Relaxed structures: R-3m PtTe(0001) on P43212 ZnP2(001)

9 cells of PtTe(0001) on 5 of ZnP2(001), with [10-10] along [110]; the film is strained by +3.9% and −0.1% in the plane and −2.1% along its normal. The learned potential PET-MAD placed the film on the substrate, for up to three pairs of terminations. DFT then relaxed up to 6 Å on each side of the interface, with the rest of the substrate held and the rest of the film rigid, and the same atoms of each slab alone.

The interface (80 P, 36 Pt, 36 Te and 40 Zn atoms), relaxed in r2SCAN+rVV10:
192
Lattice="5.0366 5.0366 0 -15.1099 10.0732 0 0 0 43.2" pbc="T T F"
P -1.407 1.012 6.896
P -6.443 6.048 6.896
P -1.407 6.048 6.896
P -11.48 11.085 6.896
P -6.443 11.085 6.896
Zn -3.005 4.403 7.304
Zn 2.032 4.403 7.304
Zn -13.078 9.44 7.304
Zn -8.041 9.44 7.304
Zn -3.005 9.44 7.304
P -2.405 2.392 8.246
P -7.441 7.429 8.246
P -2.405 7.429 8.246
P -12.478 12.465 8.246
P -7.441 12.465 8.246
P 0.034 0.035 8.291
P -5.003 5.072 8.291
P 0.034 5.072 8.291
P -10.039 10.109 8.291
P -5.003 10.109 8.291
P 0.971 1.59 9.489
P -9.102 6.626 9.489
P -4.066 6.626 9.489
P 0.971 6.626 9.489
P -9.102 11.663 9.489
Zn -0.698 3.268 9.636
Zn -10.771 8.305 9.636
Zn -5.735 8.305 9.636
Zn -0.698 8.305 9.636
Zn -10.771 13.341 9.636
Zn -8.33 5.718 11.488
Zn -3.293 5.718 11.488
Zn 1.743 5.718 11.488
Zn -13.366 10.755 11.488
Zn -8.33 10.755 11.488
P -1.606 4.037 11.642
P 3.431 4.037 11.642
P -11.679 9.074 11.642
P -6.642 9.074 11.642
P -1.606 9.074 11.642
P -5.078 4.94 12.836
P -0.042 4.94 12.836
P -10.115 9.977 12.836
P -5.078 9.977 12.836
P -10.115 15.014 12.836
P -2.477 2.422 12.871
P -7.513 7.459 12.871
P -2.477 7.459 12.871
P -12.55 12.495 12.871
P -7.513 12.495 12.871
P -0.913 1.519 14.065
P -5.949 6.556 14.065
P -0.913 6.556 14.065
P -10.986 11.592 14.065
P -5.949 11.592 14.065
Zn -4.262 3.2 14.219
Zn 0.775 3.2 14.219
Zn -9.298 8.236 14.219
Zn -4.262 8.236 14.219
Zn -9.298 13.273 14.219
Zn -6.873 5.811 16.08
Zn -1.837 5.812 16.08
Zn 3.2 5.812 16.08
Zn -11.91 10.848 16.08
Zn -6.873 10.848 16.08
P -3.518 4.124 16.234
P 1.519 4.124 16.234
P -13.591 9.161 16.234
P -8.554 9.161 16.234
P -3.518 9.161 16.234
P -2.615 2.56 17.428
P 2.422 2.56 17.428
P -7.651 7.597 17.428
P -2.615 7.597 17.428
P -7.651 12.633 17.428
P -5.133 4.995 17.463
P -0.096 4.995 17.463
P 4.94 4.995 17.463
P -10.17 10.032 17.463
P -5.133 10.032 17.463
P -1.005 3.432 18.667
P -11.069 8.462 18.674
P -6.044 8.477 18.663
P -0.991 8.461 18.668
P -11.067 13.507 18.661
Zn 0.678 1.739 18.808
Zn -9.388 6.776 18.792
Zn -4.36 6.784 18.825
Zn 0.689 6.783 18.803
Zn -9.386 11.818 18.829
Zn -6.837 9.426 20.642
Zn -1.791 4.372 20.655
Zn 3.285 4.355 20.665
Zn -1.737 9.327 20.712
Zn -11.81 9.355 20.713
P -8.446 5.985 20.76
P 1.613 6.053 20.814
P -13.51 11.026 20.805
P -3.483 6.033 20.871
P -8.53 11.101 20.894
P -4.994 10.139 21.946
P 0.04 0.095 22.049
P 2.432 2.616 22.002
P 0.049 5.074 21.957
P -7.631 7.653 21.967
P -2.57 2.641 22.07
P -5.034 5.123 22.109
P -2.597 7.622 22.133
P -10.06 10.124 22.108
P -7.598 12.678 22.153
Zn -0.695 1.949 23.3
P -4.146 3.494 23.289
P 0.998 3.599 23.282
Zn -0.732 6.795 23.347
Zn -5.835 7.002 23.31
P -9.06 8.56 23.299
P -4.12 8.636 23.296
Zn -5.681 11.914 23.316
P -9.192 13.599 23.302
Zn -10.922 11.957 23.367
Te -0.905 1.68 25.925
Te 0.187 5.683 25.865
Te -6.488 7.276 25.924
Te -2.511 8.43 25.908
Te -13.173 9 25.945
Te -9.28 10.162 25.917
Te -5.389 11.21 25.921
Te -12.006 12.84 25.879
Te -3.644 4.517 25.956
Pt -1.369 3.971 27.076
Pt 2.496 5.08 27.073
Pt -8.129 5.643 27.103
Pt -4.2 6.827 27.075
Pt -0.243 7.924 27.133
Pt -10.864 8.459 27.083
Pt -7.021 9.572 27.104
Pt -13.725 11.278 27.072
Pt -9.766 12.417 27.149
Pt -3.022 2.311 28.547
Pt 0.861 3.439 28.532
Pt -5.859 5.149 28.529
Pt -1.928 6.249 28.491
Pt -11.447 10.732 28.495
Pt -7.504 11.839 28.539
Pt -8.661 7.916 28.554
Pt -4.749 9.031 28.554
Pt -10.357 14.671 28.554
Te -3.581 4.597 29.729
Te 0.333 5.703 29.738
Te -2.458 8.504 29.736
Te -13.102 9.085 29.724
Te -9.192 10.203 29.744
Te -11.99 12.988 29.747
Te -0.784 1.805 29.776
Te -6.418 7.395 29.777
Te -5.257 11.279 29.772
Te -1.29 4.092 32.408
Te 2.627 5.212 32.408
Te -8.006 5.771 32.408
Te -4.089 6.891 32.408
Te -0.171 8.01 32.408
Te -10.804 8.569 32.408
Te -6.887 9.689 32.408
Te -13.602 11.368 32.408
Te -9.685 12.487 32.408
Pt -2.939 2.444 33.614
Pt 0.978 3.563 33.614
Pt -5.737 5.242 33.614
Pt -1.82 6.361 33.614
Pt -8.536 8.04 33.614
Pt -4.618 9.159 33.614
Pt -11.334 10.838 33.614
Pt -7.416 11.957 33.614
Pt -10.214 14.755 33.614
Pt -0.678 1.91 35.073
Pt -3.476 4.708 35.073
Pt 0.442 5.827 35.073
Pt -6.274 7.506 35.073
Pt -2.357 8.626 35.073
Pt -12.989 9.185 35.073
Pt -9.072 10.305 35.073
Pt -5.155 11.424 35.073
Pt -11.87 13.103 35.073
Te -1.206 4.179 36.248
Te 2.711 5.298 36.248
Te -7.922 5.857 36.248
Te -4.004 6.977 36.248
Te -0.087 8.096 36.248
Te -10.72 8.656 36.248
Te -6.802 9.775 36.248
Te -13.518 11.454 36.248
Te -9.6 12.573 36.248

The strained slab of R-3m PtTe(0001) alone (36 Pt and 36 Te atoms), relaxed in r2SCAN+rVV10:
72
Lattice="5.0366 5.0366 0 -15.1099 10.0732 0 0 0 24" pbc="T T F"
Te -0.877 1.726 6.827
Te -3.675 4.525 6.827
Te 0.243 5.644 6.827
Te -6.473 7.323 6.827
Te -2.555 8.442 6.827
Te -13.188 9.002 6.827
Te -9.271 10.121 6.827
Te -5.354 11.24 6.827
Te -12.069 12.919 6.827
Pt -1.401 3.993 8.02
Pt 2.517 5.112 8.02
Pt -8.116 5.672 8.02
Pt -4.199 6.791 8.02
Pt -0.281 7.91 8.02
Pt -10.914 8.47 8.02
Pt -6.997 9.589 8.02
Pt -13.713 11.268 8.02
Pt -9.795 12.387 8.02
Pt -3.075 2.318 9.466
Pt 0.842 3.437 9.466
Pt -5.873 5.116 9.466
Pt -1.956 6.236 9.466
Pt -8.671 7.915 9.466
Pt -4.754 9.034 9.466
Pt -11.47 10.713 9.466
Pt -7.552 11.832 9.466
Pt -10.35 14.63 9.466
Te -0.808 1.786 10.685
Te -3.606 4.584 10.685
Te 0.312 5.703 10.685
Te -6.404 7.382 10.685
Te -2.487 8.501 10.685
Te -13.119 9.061 10.685
Te -9.202 10.18 10.685
Te -5.285 11.299 10.685
Te -12 12.978 10.685
Te -1.346 4.035 13.351
Te 2.571 5.154 13.351
Te -8.062 5.714 13.351
Te -4.144 6.833 13.351
Te -0.227 7.952 13.351
Te -10.86 8.512 13.351
Te -6.942 9.631 13.351
Te -13.658 11.31 13.351
Te -9.74 12.429 13.351
Pt -2.995 2.386 14.557
Pt 0.922 3.506 14.557
Pt -5.793 5.184 14.557
Pt -1.876 6.304 14.557
Pt -8.591 7.982 14.557
Pt -4.674 9.102 14.557
Pt -11.389 10.781 14.557
Pt -7.472 11.9 14.557
Pt -10.27 14.698 14.557
Pt -0.733 1.853 16.016
Pt -3.532 4.651 16.016
Pt 0.386 5.77 16.016
Pt -6.33 7.449 16.016
Pt -2.412 8.568 16.016
Pt -13.045 9.128 16.016
Pt -9.128 10.247 16.016
Pt -5.21 11.366 16.016
Pt -11.926 13.045 16.016
Te -1.262 4.121 17.191
Te 2.656 5.24 17.191
Te -7.977 5.8 17.191
Te -4.06 6.919 17.191
Te -0.142 8.038 17.191
Te -10.775 8.598 17.191
Te -6.858 9.717 17.191
Te -13.574 11.396 17.191
Te -9.656 12.515 17.191
